Relaxed surfaces of Fe6Co (R-3m)

Miller indices refer to the conventional cell with roughly a = 4.0 Å, c = 17.3 Å. A slab's termination, or an adsorbate's site, needn't be the most stable one. Unless it was free, the lattice is the bulk crystal's, which may come from another functional.

A (10-17) slab (5 Co and 30 Fe atoms, net moment 87.9 μB), relaxed in RPBE:
35
Lattice="4.0666 0 0 -2.0333 10.0744 0 0 0 22.3143" pbc="T T F"
Fe 0 5.787 7.047
Fe 0 0.021 7.087
Fe 2.033 1.51 7.088
Fe 2.033 4.319 7.104
Fe 2.033 7.198 7.111
Fe 0 8.664 7.085
Co 0 2.916 7.178
Fe 2.033 0.017 9.12
Fe 0 1.465 9.111
Fe 2.033 2.898 9.133
Fe 0 4.363 9.108
Co 2.033 5.783 9.108
Fe 0 7.215 9.112
Fe 2.033 8.669 9.101
Fe 2.033 1.465 11.15
Fe 2.033 4.351 11.148
Fe 2.033 7.231 11.147
Fe 0 0.012 11.167
Fe 0 2.891 11.167
Fe 0 5.778 11.164
Co 0 8.658 11.157
Fe 2.033 0.027 13.202
Co 0 1.459 13.206
Fe 2.033 2.88 13.206
Fe 0 4.344 13.181
Fe 2.033 5.778 13.203
Fe 0 7.225 13.194
Fe 2.033 8.648 13.213
Co 2.033 4.326 15.136
Fe 0 0.044 15.203
Fe 0 2.923 15.211
Fe 0 5.732 15.226
Fe 2.033 7.221 15.228
Fe 0 8.653 15.23
Fe 2.033 1.455 15.268

A (10-17) slab with O added as an adsorbate (10 Co, 60 Fe and 1 O atoms, net moment 174.7 μB), relaxed in RPBE with the first 42 atoms held:
71
Lattice="8.1331 0 0 -2.0333 10.0744 0 0 0 22.3143" pbc="T T F"
Fe 0 0.021 5.837
Fe 4.067 0.021 5.837
Fe 2.033 1.51 5.838
Fe 6.1 1.51 5.838
Fe 0 5.787 5.797
Fe 4.067 5.787 5.797
Fe 0 8.664 5.835
Fe 4.067 8.664 5.835
Co 0 2.916 5.928
Co 4.067 2.916 5.928
Fe 2.033 4.319 5.854
Fe 6.1 4.319 5.854
Fe 2.033 7.198 5.861
Fe 6.1 7.198 5.861
Fe 2.033 0.017 7.87
Fe 6.1 0.017 7.87
Fe 0 1.465 7.861
Fe 4.067 1.465 7.861
Fe 2.033 2.898 7.883
Fe 6.1 2.898 7.883
Fe 0 4.363 7.858
Fe 4.067 4.363 7.858
Co 2.033 5.783 7.858
Co 6.1 5.783 7.858
Fe 0 7.215 7.862
Fe 4.067 7.215 7.862
Fe 2.033 8.669 7.851
Fe 6.1 8.669 7.851
Fe 0 0.012 9.917
Fe 4.067 0.012 9.917
Fe 2.033 1.465 9.9
Fe 6.1 1.465 9.9
Fe 0 2.891 9.917
Fe 4.067 2.891 9.917
Fe 2.033 4.351 9.898
Fe 6.1 4.351 9.898
Fe 0 5.778 9.914
Fe 4.067 5.778 9.914
Fe 2.033 7.231 9.897
Fe 6.1 7.231 9.897
Co 0 8.658 9.907
Co 4.067 8.658 9.907
Fe 6.104 0.027 11.949
Co 4.069 1.462 11.947
Fe 2.035 2.882 11.95
Fe 0.001 4.348 11.934
Fe 4.071 4.346 11.929
Fe 0 7.227 11.927
Fe 4.064 7.227 11.948
Fe 2.033 0.024 11.957
Co 0.003 1.46 11.95
Fe 6.103 2.883 11.951
Fe 2.035 5.782 11.958
Fe 6.103 5.78 11.951
Fe 2.038 8.643 11.967
Fe 6.102 8.648 11.965
Fe 0.007 0.054 13.95
Fe 4.083 0.055 13.928
Fe 0.001 2.92 13.948
Co 2.054 4.314 13.871
Co 6.109 4.325 13.878
Fe 2.04 1.456 14.003
Fe 6.106 1.463 14.009
Fe 4.079 2.914 13.961
Fe 0.021 5.693 14.017
Fe 4.081 5.745 13.966
Fe 6.092 7.218 13.99
Fe 4.086 8.65 13.974
Fe 0.011 8.69 14.005
Fe 2.072 7.225 14.053
O 0.414 7.205 15.094

A (10-17) slab with O added as an adsorbate (10 Co, 60 Fe and 1 O atoms, net moment 174.8 μB), relaxed in RPBE with the first 42 atoms held:
71
Lattice="8.1331 0 0 -2.0333 10.0744 0 0 0 22.3143" pbc="T T F"
Fe 0 0.021 5.837
Fe 4.067 0.021 5.837
Fe 2.033 1.51 5.838
Fe 6.1 1.51 5.838
Fe 0 5.787 5.797
Fe 4.067 5.787 5.797
Fe 0 8.664 5.835
Fe 4.067 8.664 5.835
Co 0 2.916 5.928
Co 4.067 2.916 5.928
Fe 2.033 4.319 5.854
Fe 6.1 4.319 5.854
Fe 2.033 7.198 5.861
Fe 6.1 7.198 5.861
Fe 2.033 0.017 7.87
Fe 6.1 0.017 7.87
Fe 0 1.465 7.861
Fe 4.067 1.465 7.861
Fe 2.033 2.898 7.883
Fe 6.1 2.898 7.883
Fe 0 4.363 7.858
Fe 4.067 4.363 7.858
Co 2.033 5.783 7.858
Co 6.1 5.783 7.858
Fe 0 7.215 7.862
Fe 4.067 7.215 7.862
Fe 2.033 8.669 7.851
Fe 6.1 8.669 7.851
Fe 0 0.012 9.917
Fe 4.067 0.012 9.917
Fe 2.033 1.465 9.9
Fe 6.1 1.465 9.9
Fe 0 2.891 9.917
Fe 4.067 2.891 9.917
Fe 2.033 4.351 9.898
Fe 6.1 4.351 9.898
Fe 0 5.778 9.914
Fe 4.067 5.778 9.914
Fe 2.033 7.231 9.897
Fe 6.1 7.231 9.897
Co 0 8.658 9.907
Co 4.067 8.658 9.907
Co 4.066 1.457 11.939
Fe -0.001 4.342 11.931
Fe 4.068 4.349 11.927
Fe 2.032 5.779 11.946
Fe 6.1 5.777 11.946
Fe -0.002 7.223 11.936
Fe 4.067 7.226 11.937
Fe 2.034 0.032 11.958
Fe 6.097 0.03 11.958
Co 0.002 1.46 11.964
Fe 2.036 2.878 11.96
Fe 6.094 2.878 11.957
Fe 2.034 8.643 11.959
Fe 6.098 8.653 11.966
Co 2.016 4.342 13.871
Co 6.104 4.336 13.874
Fe -0.012 0.064 13.957
Fe -0.006 2.908 13.956
Fe 4.057 2.998 13.992
Fe -0.006 5.742 13.979
Fe 4.067 5.746 13.961
Fe 2.027 7.227 13.964
Fe 6.101 7.21 13.971
Fe -0.018 8.642 13.955
Fe 4.072 8.639 13.971
Fe 2.032 10.045 13.971
Fe 2.039 1.455 14.095
Fe 6.082 1.463 14.058
O 3.82 1.472 15.082

A (10-17) slab (10 Co and 60 Fe atoms, net moment 175 μB), relaxed in RPBE with the first 42 atoms held:
70
Lattice="8.1331 0 0 -2.0333 10.0744 0 0 0 22.3143" pbc="T T F"
Fe 0 0.021 5.837
Fe 4.067 0.021 5.837
Fe 2.033 1.51 5.838
Fe 6.1 1.51 5.838
Fe 0 5.787 5.797
Fe 4.067 5.787 5.797
Fe 0 8.664 5.835
Fe 4.067 8.664 5.835
Co 0 2.916 5.928
Co 4.067 2.916 5.928
Fe 2.033 4.319 5.854
Fe 6.1 4.319 5.854
Fe 2.033 7.198 5.861
Fe 6.1 7.198 5.861
Fe 2.033 0.017 7.87
Fe 6.1 0.017 7.87
Fe 0 1.465 7.861
Fe 4.067 1.465 7.861
Fe 2.033 2.898 7.883
Fe 6.1 2.898 7.883
Fe 0 4.363 7.858
Fe 4.067 4.363 7.858
Co 2.033 5.783 7.858
Co 6.1 5.783 7.858
Fe 0 7.215 7.862
Fe 4.067 7.215 7.862
Fe 2.033 8.669 7.851
Fe 6.1 8.669 7.851
Fe 0 0.012 9.917
Fe 4.067 0.012 9.917
Fe 2.033 1.465 9.9
Fe 6.1 1.465 9.9
Fe 0 2.891 9.917
Fe 4.067 2.891 9.917
Fe 2.033 4.351 9.898
Fe 6.1 4.351 9.898
Fe 0 5.778 9.914
Fe 4.067 5.778 9.914
Fe 2.033 7.231 9.897
Fe 6.1 7.231 9.897
Co 0 8.658 9.907
Co 4.067 8.658 9.907
Fe -0.001 4.345 11.931
Fe 4.065 4.345 11.931
Fe -0.001 7.226 11.944
Fe 4.065 7.226 11.944
Fe 2.032 0.027 11.951
Fe 6.099 0.027 11.951
Co -0.002 1.46 11.954
Co 4.065 1.46 11.954
Fe 2.032 2.88 11.955
Fe 6.098 2.88 11.954
Fe 2.032 5.779 11.952
Fe 6.098 5.779 11.952
Fe 2.032 8.648 11.963
Fe 6.098 8.648 11.963
Co 2.031 4.327 13.882
Co 6.097 4.326 13.881
Fe -0.004 0.048 13.95
Fe 4.065 0.046 13.951
Fe 2.031 1.455 14.015
Fe 6.096 1.459 14.015
Fe -0.002 2.923 13.959
Fe 4.063 2.923 13.96
Fe -0.003 5.732 13.977
Fe 4.064 5.735 13.975
Fe 2.03 7.222 13.977
Fe 6.097 7.222 13.979
Fe -0.004 8.657 13.978
Fe 4.064 8.653 13.976

A (10-17) slab with Fe14 beyond the crystal's formula (4 Co and 38 Fe atoms, net moment 110.2 μB), relaxed in r2SCAN:
42
Lattice="4.0242 0 0 -2.0121 9.9653 0 0 0 24.251" pbc="T T F"
Fe 0 5.709 7.039
Fe 0 0.009 7.095
Fe 2.012 1.433 7.104
Fe 0 2.877 7.089
Fe 2.012 4.299 7.125
Fe 2.012 7.116 7.136
Fe 0 8.541 7.083
Fe 0 1.439 9.095
Fe 2.012 2.852 9.098
Fe 0 4.311 9.093
Co 2.012 5.714 9.105
Fe 0 7.116 9.111
Fe 2.012 8.565 9.082
Fe 0 9.958 9.114
Fe 0 0.001 11.135
Fe 2.012 1.449 11.098
Fe 0 2.849 11.132
Fe 2.012 4.294 11.103
Fe 0 5.698 11.137
Fe 2.012 7.14 11.108
Co 0 8.553 11.12
Fe 2.012 0.023 13.116
Co 0 1.436 13.131
Fe 2.012 2.849 13.143
Fe 0 4.291 13.114
Fe 2.012 5.695 13.148
Fe 0 7.14 13.119
Fe 2.012 8.54 13.153
Fe 0 0.031 15.137
Fe 0 2.873 15.14
Co 2.012 4.275 15.146
Fe 2.012 1.424 15.169
Fe 0 5.678 15.158
Fe 2.012 7.137 15.153
Fe 0 8.551 15.156
Fe 2.012 2.873 17.115
Fe 2.012 5.69 17.126
Fe 2.012 8.556 17.147
Fe 2.012 0.015 17.156
Fe 0 1.448 17.168
Fe 0 4.28 17.212
Fe 0 7.112 17.162

A (10-17) slab (6 Co and 36 Fe atoms, net moment 108.5 μB), relaxed in r2SCAN:
42
Lattice="4.0242 0 0 -2.0121 9.9653 0 0 0 24.251" pbc="T T F"
Fe 0 5.708 7.002
Fe 0 0.001 7.075
Fe 2.012 1.494 7.091
Fe 2.012 4.237 7.125
Fe 2.012 7.094 7.136
Fe 0 8.551 7.076
Co 0 2.871 7.203
Fe 2.012 0.001 9.103
Fe 0 1.441 9.093
Fe 2.012 2.851 9.131
Fe 0 4.309 9.09
Co 2.012 5.706 9.098
Fe 0 7.115 9.099
Fe 2.012 8.57 9.071
Fe 0 0.001 11.135
Fe 2.012 1.445 11.104
Fe 0 2.848 11.147
Fe 2.012 4.296 11.112
Fe 0 5.698 11.133
Fe 2.012 7.143 11.097
Co 0 8.554 11.11
Fe 2.012 0.023 13.116
Co 0 1.435 13.141
Fe 0 4.291 13.118
Fe 2.012 5.693 13.139
Fe 0 7.141 13.104
Fe 2.012 8.544 13.147
Fe 2.012 2.846 13.154
Fe 0 0.023 15.148
Fe 2.012 7.138 15.12
Fe 2.012 1.419 15.18
Fe 0 2.875 15.152
Co 2.012 4.283 15.153
Fe 0 5.68 15.161
Fe 0 8.548 15.158
Co 0 7.118 17.048
Fe 2.012 2.895 17.115
Fe 2.012 5.752 17.126
Fe 2.012 0.023 17.176
Fe 0 1.438 17.175
Fe 0 4.281 17.249
Fe 2.012 8.495 17.16

A (10-17) slab with Fe2 beyond the crystal's formula (10 Co and 62 Fe atoms, net moment 187.9 μB), relaxed in r2SCAN:
72
Lattice="4.0242 0 0 0 19.9305 0 0 0 26.1977" pbc="T T F"
Fe 0 7.247 7.389
Fe 2.012 1.434 8.988
Fe 2.012 4.266 8.987
Fe 2.012 7.135 8.984
Fe 0 11.369 8.986
Fe 2.012 15.648 9.046
Fe 0 2.822 9.121
Fe 0 5.67 9.14
Fe 2.012 9.893 9.057
Fe 2.012 12.765 9.107
Fe 0 14.224 9.057
Fe 0 17.145 9.066
Fe 0 19.894 9.097
Co 0 8.573 9.206
Co 2.012 18.528 9.179
Fe 2.012 14.256 11.041
Fe 2.012 0.035 11.065
Co 0 1.429 11.084
Fe 2.012 2.846 11.076
Fe 0 4.271 11.083
Fe 2.012 5.676 11.089
Fe 0 7.121 11.11
Fe 2.012 8.538 11.104
Fe 0 10.014 11.086
Co 2.012 11.389 11.064
Fe 0 12.807 11.078
Fe 0 15.652 11.075
Fe 2.012 17.091 11.066
Fe 0 18.502 11.107
Fe 0 0.019 13.087
Fe 2.012 1.427 13.115
Fe 0 2.864 13.094
Co 2.012 4.275 13.107
Fe 0 5.684 13.125
Fe 2.012 7.125 13.086
Fe 0 8.538 13.118
Fe 2.012 9.982 13.079
Fe 0 11.395 13.111
Fe 2.012 12.837 13.072
Co 0 14.245 13.09
Fe 2.012 15.657 13.104
Fe 0 17.094 13.083
Fe 2.012 18.501 13.111
Fe 2.012 0.018 15.091
Fe 0 1.429 15.132
Fe 2.012 2.868 15.122
Fe 2.012 5.713 15.12
Co 0 7.132 15.134
Fe 2.012 8.506 15.112
Fe 0 9.983 15.094
Fe 2.012 11.399 15.087
Fe 0 12.844 15.109
Fe 2.012 14.249 15.114
Fe 0 15.675 15.122
Co 2.012 17.091 15.114
Fe 0 18.485 15.132
Fe 0 4.265 15.156
Co 2.012 9.948 16.992
Co 0 19.923 17.019
Fe 2.012 1.376 17.132
Fe 2.012 4.296 17.141
Fe 0 5.755 17.091
Fe 0 8.628 17.141
Fe 2.012 12.851 17.058
Fe 2.012 15.698 17.077
Fe 2.012 18.557 17.101
Fe 0 2.872 17.151
Fe 2.012 7.151 17.211
Fe 0 11.386 17.214
Fe 0 14.254 17.211
Fe 0 17.086 17.21
Fe 2.012 11.274 18.809

A (10-17) slab with Co2 beyond the crystal's formula (12 Co and 60 Fe atoms, net moment 186.3 μB), relaxed in r2SCAN:
72
Lattice="8.0483 0 0 -2.0121 9.9653 0 0 0 26.2269" pbc="T T F"
Co 6.042 9.93 7.456
Fe 2.01 5.681 9.014
Fe 6.037 5.691 8.983
Fe 2.011 8.545 9.045
Fe -0.041 9.946 9.001
Fe 4.067 9.946 8.995
Fe 4.025 1.445 9.065
Fe -0.001 1.511 9.141
Fe -0.002 4.214 9.114
Fe 4.025 4.228 9.112
Fe 0.012 7.068 9.096
Fe 4.011 7.066 9.096
Co 2.027 2.841 9.163
Co 6.022 2.839 9.167
Fe 6.038 8.468 9.172
Fe 2.013 1.416 11.078
Fe 6.035 1.413 11.076
Fe 0 2.847 11.15
Fe 4.024 2.819 11.109
Fe 2.017 4.279 11.069
Fe 6.031 4.278 11.067
Co 0.004 5.686 11.086
Co 4.02 5.686 11.084
Fe 2.011 7.099 11.087
Fe 6.037 7.069 11.126
Fe -0.002 8.544 11.06
Fe 4.026 8.543 11.058
Fe 2.012 9.935 11.079
Fe 6.037 9.942 11.147
Fe 0.002 1.428 13.104
Fe 4.023 1.413 13.098
Fe 2.017 2.826 13.13
Fe 6.032 2.817 13.118
Fe 0.005 4.28 13.109
Fe 4.019 4.271 13.097
Fe 2.013 5.685 13.129
Fe 6.035 5.67 13.122
Fe 0.006 7.125 13.097
Fe 4.018 7.123 13.096
Co 2.012 8.531 13.113
Co 6.036 8.531 13.113
Fe 0.007 9.94 13.131
Fe 4.018 9.938 13.13
Fe -0.001 0.029 15.101
Co 2.016 1.411 15.143
Co 6.032 1.412 15.141
Fe 2.012 4.279 15.118
Fe 6.036 4.251 15.077
Fe 4.023 5.681 15.149
Fe 2.012 7.128 15.148
Fe 6.036 7.121 15.08
Fe 2.013 9.964 15.14
Fe 0.005 2.82 15.16
Fe 4.019 2.818 15.157
Fe 0.001 5.685 15.151
Fe -0.002 8.52 15.169
Fe 4.026 8.519 15.167
Fe 2.025 0.032 17.131
Fe 6.024 0.029 17.131
Fe 2.011 2.869 17.115
Fe 6.038 2.883 17.113
Co 0.015 4.258 17.06
Co 4.009 4.256 17.064
Fe 6.037 5.586 17.086
Fe 6.035 8.595 17.055
Fe -0.001 1.406 17.244
Fe 4.026 1.417 17.213
Fe 2.011 5.652 17.162
Fe -0.043 7.117 17.232
Fe 4.065 7.117 17.226
Fe 2.013 8.518 17.182
Co 6.03 7.133 18.77

A (10-17) slab with Co7 beyond the crystal's formula (12 Co and 30 Fe atoms, net moment 103.2 μB), relaxed in r2SCAN:
42
Lattice="4.0242 0 0 -2.0121 9.9653 0 0 0 24.251" pbc="T T F"
Fe 2.012 4.283 7.099
Fe 2.012 7.118 7.105
Fe 2.012 9.957 7.073
Co 2.012 1.458 7.189
Co 0 2.817 7.189
Co 0 5.695 7.155
Co 0 8.542 7.171
Fe 0 1.436 9.105
Fe 2.012 2.841 9.106
Fe 0 4.297 9.076
Co 2.012 5.703 9.098
Fe 0 7.113 9.086
Fe 2.012 8.563 9.084
Fe 0 9.957 9.089
Fe 2.012 1.446 11.108
Fe 0 2.847 11.145
Fe 2.012 4.295 11.11
Fe 0 5.696 11.135
Fe 2.012 7.137 11.1
Co 0 8.553 11.118
Fe 2.012 9.963 11.138
Fe 2.012 0.026 13.113
Co 0 1.436 13.133
Fe 0 4.294 13.116
Fe 2.012 5.694 13.141
Fe 0 7.142 13.106
Fe 2.012 8.543 13.143
Fe 2.012 2.852 13.151
Fe 2.012 7.148 15.145
Fe 0 8.553 15.145
Fe 0 0.032 15.162
Fe 2.012 1.426 15.167
Fe 0 2.876 15.165
Co 2.012 4.286 15.153
Fe 0 5.692 15.175
Co 0 1.447 17.08
Fe 2.012 2.872 17.146
Co 0 4.294 17.096
Co 0 7.172 17.062
Co 2.012 8.531 17.062
Fe 2.012 0.032 17.178
Fe 2.012 5.706 17.152

A (10-17) slab with Co14 beyond the crystal's formula (18 Co and 24 Fe atoms, net moment 99.4 μB), relaxed in r2SCAN:
42
Lattice="4.0242 0 0 -2.0121 9.9653 0 0 0 24.251" pbc="T T F"
Co 0 0.02 7.144
Co 0 2.863 7.147
Co 0 5.711 7.146
Co 2.012 1.428 7.162
Co 2.012 4.272 7.189
Co 2.012 7.149 7.178
Co 0 8.548 7.158
Fe 2.012 -0.001 9.09
Fe 0 1.434 9.066
Fe 2.012 2.846 9.081
Fe 0 4.307 9.073
Co 2.012 5.717 9.102
Fe 0 7.115 9.09
Fe 2.012 8.569 9.057
Fe 0 0.003 11.136
Fe 2.012 1.442 11.103
Fe 0 2.844 11.134
Fe 2.012 4.294 11.107
Fe 0 5.7 11.131
Fe 2.012 7.143 11.112
Co 0 8.555 11.113
Fe 2.012 0.021 13.115
Co 0 1.434 13.138
Fe 2.012 2.846 13.139
Fe 0 4.289 13.12
Fe 2.012 5.695 13.144
Fe 0 7.145 13.117
Fe 2.012 8.547 13.148
Co 2.012 4.272 15.149
Fe 0 0.024 15.161
Fe 2.012 1.42 15.194
Fe 0 2.874 15.161
Fe 0 5.682 15.178
Fe 2.012 7.143 15.17
Fe 0 8.556 15.185
Co 2.012 0.004 17.107
Co 0 1.441 17.093
Co 2.012 2.84 17.073
Co 0 4.278 17.105
Co 2.012 5.717 17.062
Co 0 7.126 17.104
Co 2.012 8.561 17.089

A (10-17) slab (5 Co and 30 Fe atoms, net moment 91.1 μB), relaxed in r2SCAN:
35
Lattice="4.0242 0 0 -2.0121 9.9653 0 0 0 22.2365" pbc="T T F"
Fe 0 5.706 7.005
Fe 0 -0.001 7.073
Fe 2.012 1.49 7.091
Fe 2.012 4.236 7.122
Fe 2.012 7.093 7.139
Fe 0 8.552 7.08
Co 0 2.869 7.2
Fe 0 1.436 9.091
Fe 2.012 2.849 9.13
Fe 0 4.309 9.085
Co 2.012 5.707 9.101
Fe 0 7.117 9.101
Fe 2.012 8.569 9.074
Fe 0 9.963 9.107
Fe 2.012 1.442 11.105
Fe 0 2.849 11.13
Fe 2.012 4.297 11.106
Fe 0 5.704 11.131
Fe 2.012 7.147 11.101
Co 0 8.555 11.118
Fe 2.012 9.963 11.136
Fe 2.012 0.029 13.136
Co 0 1.438 13.136
Fe 0 4.296 13.107
Fe 2.012 5.709 13.146
Fe 0 7.148 13.129
Fe 2.012 2.836 13.152
Fe 2.012 8.541 13.162
Co 2.012 4.277 15.036
Fe 0 0.052 15.098
Fe 0 2.909 15.114
Fe 0 5.655 15.145
Fe 2.012 1.44 15.232
Fe 2.012 7.146 15.164
Fe 0 8.559 15.157

A (10-17) slab with O added as an adsorbate (10 Co, 60 Fe and 1 O atoms, net moment 182.4 μB), relaxed in r2SCAN with the first 42 atoms held:
71
Lattice="8.0483 0 0 -2.0121 9.9653 0 0 0 22.2365" pbc="T T F"
Fe 0 -0.001 5.823
Fe 4.024 -0.001 5.823
Fe 2.012 1.49 5.841
Fe 6.036 1.49 5.841
Fe 0 5.706 5.755
Fe 4.024 5.706 5.755
Fe 0 8.552 5.83
Fe 4.024 8.552 5.83
Fe 2.012 4.236 5.872
Fe 6.036 4.236 5.872
Fe 2.012 7.093 5.889
Fe 6.036 7.093 5.889
Co 0 2.869 5.95
Co 4.024 2.869 5.95
Fe 0 1.436 7.841
Fe 4.024 1.436 7.841
Fe 0 4.309 7.835
Fe 4.024 4.309 7.835
Fe 2.012 8.569 7.824
Fe 6.036 8.569 7.824
Fe 2.012 2.849 7.88
Fe 6.036 2.849 7.88
Co 2.012 5.707 7.851
Co 6.036 5.707 7.851
Fe 0 7.117 7.851
Fe 4.024 7.117 7.851
Fe 0 9.963 7.857
Fe 4.024 9.963 7.857
Fe 2.012 1.442 9.855
Fe 6.036 1.442 9.855
Fe 0 2.849 9.88
Fe 4.024 2.849 9.88
Fe 2.012 4.297 9.856
Fe 6.036 4.297 9.856
Fe 0 5.704 9.881
Fe 4.024 5.704 9.881
Fe 2.012 7.147 9.851
Fe 6.036 7.147 9.851
Co 0 8.555 9.868
Co 4.024 8.555 9.868
Fe -2.012 9.963 9.886
Fe 2.012 9.963 9.886
Fe -0.001 4.31 11.845
Fe 2.007 0.036 11.902
Fe 6.041 0.035 11.903
Co 0 1.435 11.865
Co 4.024 1.442 11.908
Fe 2.003 2.837 11.909
Fe 6.044 2.834 11.909
Fe 4.024 4.292 11.856
Fe 2.014 5.709 11.886
Fe 6.033 5.71 11.89
Fe 0.002 7.149 11.867
Fe 4.022 7.145 11.87
Fe 6.036 8.528 11.895
Fe 2.012 8.551 11.919
Co 2.033 4.294 13.776
Co 6.015 4.29 13.778
Fe 4.02 0.097 13.881
Fe 4.024 2.89 13.873
Fe -0.002 3.019 13.892
Fe -0.008 5.67 13.882
Fe 4.029 5.666 13.897
Fe 2.015 7.125 13.894
Fe 6.031 7.168 13.91
Fe 0.033 8.541 13.895
Fe 3.989 8.545 13.891
Fe 6.041 9.903 13.856
Fe 1.963 1.455 14.086
Fe 6.084 1.452 14.093
O -0.007 1.465 14.949

A (10-17) slab with O added as an adsorbate (10 Co, 60 Fe and 1 O atoms, net moment 182.5 μB), relaxed in r2SCAN with the first 42 atoms held:
71
Lattice="8.0483 0 0 -2.0121 9.9653 0 0 0 22.2365" pbc="T T F"
Fe 0 -0.001 5.823
Fe 4.024 -0.001 5.823
Fe 2.012 1.49 5.841
Fe 6.036 1.49 5.841
Fe 0 5.706 5.755
Fe 4.024 5.706 5.755
Fe 0 8.552 5.83
Fe 4.024 8.552 5.83
Fe 2.012 4.236 5.872
Fe 6.036 4.236 5.872
Fe 2.012 7.093 5.889
Fe 6.036 7.093 5.889
Co 0 2.869 5.95
Co 4.024 2.869 5.95
Fe 0 1.436 7.841
Fe 4.024 1.436 7.841
Fe 0 4.309 7.835
Fe 4.024 4.309 7.835
Fe 2.012 8.569 7.824
Fe 6.036 8.569 7.824
Fe 2.012 2.849 7.88
Fe 6.036 2.849 7.88
Co 2.012 5.707 7.851
Co 6.036 5.707 7.851
Fe 0 7.117 7.851
Fe 4.024 7.117 7.851
Fe 0 9.963 7.857
Fe 4.024 9.963 7.857
Fe 2.012 1.442 9.855
Fe 6.036 1.442 9.855
Fe 0 2.849 9.88
Fe 4.024 2.849 9.88
Fe 2.012 4.297 9.856
Fe 6.036 4.297 9.856
Fe 0 5.704 9.881
Fe 4.024 5.704 9.881
Fe 2.012 7.147 9.851
Fe 6.036 7.147 9.851
Co 0 8.555 9.868
Co 4.024 8.555 9.868
Fe -2.012 9.963 9.886
Fe 2.012 9.963 9.886
Fe 0 4.276 11.843
Fe -0.002 7.153 11.843
Fe 2.012 0.046 11.869
Fe 6.035 0.018 11.887
Co -0.005 1.435 11.88
Co 4.027 1.439 11.883
Fe 2.015 2.835 11.898
Fe 6.033 2.835 11.895
Fe 4.024 4.299 11.857
Fe 2.005 5.712 11.913
Fe 6.044 5.713 11.913
Fe 4.026 7.144 11.895
Fe 2.008 8.533 11.93
Fe 6.04 8.533 11.933
Fe 4.054 0.058 13.842
Fe 8.014 0.066 13.847
Co 2.031 4.258 13.787
Co 6.011 4.259 13.784
Fe 0.001 2.89 13.852
Fe 4.022 2.896 13.866
Fe 0.003 5.521 13.918
Fe 4.021 5.675 13.899
Fe 4.027 8.508 13.918
Fe -0.006 8.69 13.895
Fe 2.015 1.421 13.981
Fe 6.032 1.451 13.973
Fe 1.964 7.142 14.057
Fe 6.08 7.129 14.054
O 0 7.114 14.905

A (10-17) slab (10 Co and 60 Fe atoms, net moment 182 μB), relaxed in r2SCAN with the first 42 atoms held:
70
Lattice="8.0483 0 0 -2.0121 9.9653 0 0 0 22.2365" pbc="T T F"
Fe 0 -0.001 5.823
Fe 4.024 -0.001 5.823
Fe 2.012 1.49 5.841
Fe 6.036 1.49 5.841
Fe 0 5.706 5.755
Fe 4.024 5.706 5.755
Fe 0 8.552 5.83
Fe 4.024 8.552 5.83
Fe 2.012 4.236 5.872
Fe 6.036 4.236 5.872
Fe 2.012 7.093 5.889
Fe 6.036 7.093 5.889
Co 0 2.869 5.95
Co 4.024 2.869 5.95
Fe 0 1.436 7.841
Fe 4.024 1.436 7.841
Fe 0 4.309 7.835
Fe 4.024 4.309 7.835
Fe 2.012 8.569 7.824
Fe 6.036 8.569 7.824
Fe 2.012 2.849 7.88
Fe 6.036 2.849 7.88
Co 2.012 5.707 7.851
Co 6.036 5.707 7.851
Fe 0 7.117 7.851
Fe 4.024 7.117 7.851
Fe 0 9.963 7.857
Fe 4.024 9.963 7.857
Fe 2.012 1.442 9.855
Fe 6.036 1.442 9.855
Fe 0 2.849 9.88
Fe 4.024 2.849 9.88
Fe 2.012 4.297 9.856
Fe 6.036 4.297 9.856
Fe 0 5.704 9.881
Fe 4.024 5.704 9.881
Fe 2.012 7.147 9.851
Fe 6.036 7.147 9.851
Co 0 8.555 9.868
Co 4.024 8.555 9.868
Fe -2.012 9.963 9.886
Fe 2.012 9.963 9.886
Fe 2.012 0.029 11.886
Fe 6.037 0.029 11.887
Co 0.001 1.438 11.886
Co 4.024 1.438 11.886
Fe 2.012 2.835 11.901
Fe 6.037 2.835 11.902
Fe 0 4.296 11.856
Fe 4.025 4.296 11.856
Fe 2.013 5.709 11.894
Fe 6.036 5.709 11.895
Fe 0 7.147 11.879
Fe 4.025 7.147 11.879
Fe 2.012 8.542 11.912
Fe 6.036 8.541 11.912
Fe 0.001 0.051 13.848
Fe 4.025 0.055 13.849
Co 2.012 4.276 13.783
Co 6.037 4.276 13.783
Fe 0 2.911 13.867
Fe 4.025 2.91 13.865
Fe 0 5.654 13.896
Fe 4.026 5.654 13.896
Fe 2.012 7.142 13.91
Fe 6.037 7.148 13.914
Fe 0.002 8.558 13.907
Fe 4.023 8.557 13.906
Fe 2.012 1.441 13.983
Fe 6.038 1.44 13.985

A (11-20) slab (6 Co and 36 Fe atoms, net moment 108.6 μB), relaxed in r2SCAN:
42
Lattice="6.2112 0 0 -2.6072 6.4641 0 0 0 24.2004" pbc="T T F"
Fe 0.661 2.798 7.015
Fe 2.943 3.666 7.015
Fe 2.249 0.905 7.077
Fe 4.596 1.821 7.11
Fe -0.992 4.643 7.11
Fe 1.355 5.559 7.077
Co 0 0 7.166
Fe 4.228 0.451 9.083
Fe 0.313 1.391 9.079
Fe 2.637 2.322 9.064
Co -1.304 3.232 9.078
Fe 0.967 4.142 9.064
Fe 3.291 5.073 9.079
Fe -0.624 6.013 9.083
Co 0 0 11.095
Fe 2.269 0.919 11.095
Fe 4.596 1.853 11.1
Fe 0.677 2.782 11.092
Fe 2.927 3.682 11.092
Fe -0.992 4.611 11.1
Fe 1.335 5.545 11.095
Fe 4.231 0.45 13.108
Fe 0.312 1.379 13.101
Fe 2.639 2.313 13.106
Co -1.304 3.232 13.105
Fe 0.965 4.151 13.106
Fe 3.292 5.085 13.101
Fe -0.627 6.014 13.108
Co 0 0 15.123
Fe 2.271 0.91 15.137
Fe 4.594 1.841 15.122
Fe 0.68 2.781 15.117
Fe 2.924 3.683 15.117
Fe -0.99 4.623 15.122
Fe 1.333 5.554 15.137
Co -1.304 3.232 17.034
Fe 0.311 1.411 17.09
Fe 2.658 2.327 17.123
Fe 0.946 4.137 17.123
Fe 3.293 5.053 17.09
Fe 4.247 0.434 17.185
Fe -0.643 6.03 17.185

A (0001) slab (2 Co and 12 Fe atoms, net moment 36.3 μB), relaxed in r2SCAN with the first 6 atoms held:
14
Lattice="4.0242 0 0 -2.0121 3.485 0 0 0 24.797" pbc="T T F"
Fe 0 2.323 10.32
Fe 2.012 1.162 11.19
Fe 0 0 11.967
Fe 0 2.323 12.83
Co 2.012 1.162 13.635
Fe 0 0 14.44
Fe 0 0 7.194
Co 0 2.323 7.948
Fe 2.012 1.162 8.559
Fe 0 0 9.531
Fe 0 2.323 15.321
Fe 2.012 1.162 16.19
Fe 0 0 16.87
Fe 0 2.323 17.661
